Relaxed crystal structures

Li7Ti5O12 (C2/m), relaxed in r2SCAN:
{"group": "C2/m", "cell": {"a": 5.061, "b": 8.762, "c": 9.832, "beta": 99.9}, "sites": [["Li", "2a", 0, 0, 0], ["Li", "4i", 0.242, 0, 0.7585], ["Li", "8j", 0.2471, 0.1639, 0.2462], ["Ti", "2d", 0, 0.5, 0.5], ["Ti", "4g", 0, 0.3332, 0], ["Ti", "4h", 0, 0.1569, 0.5], ["O", "4i", 0.1235, 0, 0.3728], ["O", "4i", 0.3952, 0, 0.113], ["O", "8j", 0.1304, 0.3316, 0.3843], ["O", "8j", 0.1405, 0.1781, 0.8873]]}

Li2FeTi3O8 (R3m), relaxed in r2SCAN:
{"group": "R3m", "cell": {"a": 5.928, "c": 14.352}, "sites": [["Li", "3a", 0, 0, 0], ["Li", "3a", 0, 0, 0.3809], ["Fe", "3a", 0, 0, 0.617], ["Ti", "9b", 0.1698, 0.8302, 0.832], ["O", "3a", 0, 0, 0.2407], ["O", "3a", 0, 0, 0.7576], ["O", "9b", 0.1532, 0.8468, 0.0959], ["O", "9b", 0.1797, 0.8203, 0.5744]]}
